Hexagonal Sc2TeS from first principles

This crystal was derived from Y2TeS (P63/mmc; itself a constructed crystal) by replacing Y by Sc.

Method
Structure relaxed by r2SCAN in our DFT code. Relaxed separately: the hybrid HSE06 (our DFT code) and PBEsol (our DFT code).

Computing times, on virtual CPUs of a shared AMD EPYC server
Method | k-points | One run
r2SCAN (our DFT code) | 12×12×3 | 30 s on 1 CPU
PBEsol (our DFT code) | 12×12×3 | 30 s on 1 CPU
LAK (VASP) | 12×12×3 | not given
HSE06 (our DFT code) | 10×10×3 | 39 s on 6 CPUs
One run is the wall time to compute the 8-atom cell from scratch, at fixed geometry with those k-points, plus any analysis of its bands, orbitals and charges, which differs between methods.

The formation energy's elemental references include the S8 molecule. The resistivity is only the part that phonons cause in a perfect, ordered crystal, by the Boltzmann equation with harmonic phonons and no thermal expansion. In tests, half of 74 compounds measured 1.1 to 2 times r2SCAN's value, or 1.2 to 2.1 times PBEsol's, in part from their defects. A quarter measured more, carbides often several times as much, and a few about a third less than was computed. The mean over directions is the inverse of the mean conductivity, and is near a polycrystal's value. HSE06 tends to make a metal's bands too wide and its moments too large, so a GGA is often nearer to measurement.

Structure
The crystal is hexagonal (P63/mmc). Its primitive cell in extended XYZ format, in Å:
8
Lattice="3.8511 0 0 -1.9255 3.3351 0 0 0 13.1027" pbc="T T T"
S 0 0 0
S 0 0 6.551
Sc 0 2.223 7.876
Sc 1.926 1.112 5.227
Sc 1.926 1.112 1.325
Sc 0 2.223 11.778
Te 0 2.223 3.276
Te 1.926 1.112 9.827

Stability
At 0 K, r2SCAN finds no imaginary vibration in a supercell of 256 atoms.

Properties
Property | r2SCAN | HSE06 | PBEsol
Formation energy (eV/atom) | −1.788 | −1.729 | −1.684
Volume per atom (Å³) | 21.04 | 20.73 | 20.20
Resistivity from phonons at 300 K (mean over directions), in μΩ cm | n/a | n/a | 28.3
Bulk modulus (GPa) | n/a | 89 | 90

It has no band gap in r2SCAN, and the states at the Fermi level are mainly Sc d. It has none in HSE06 either.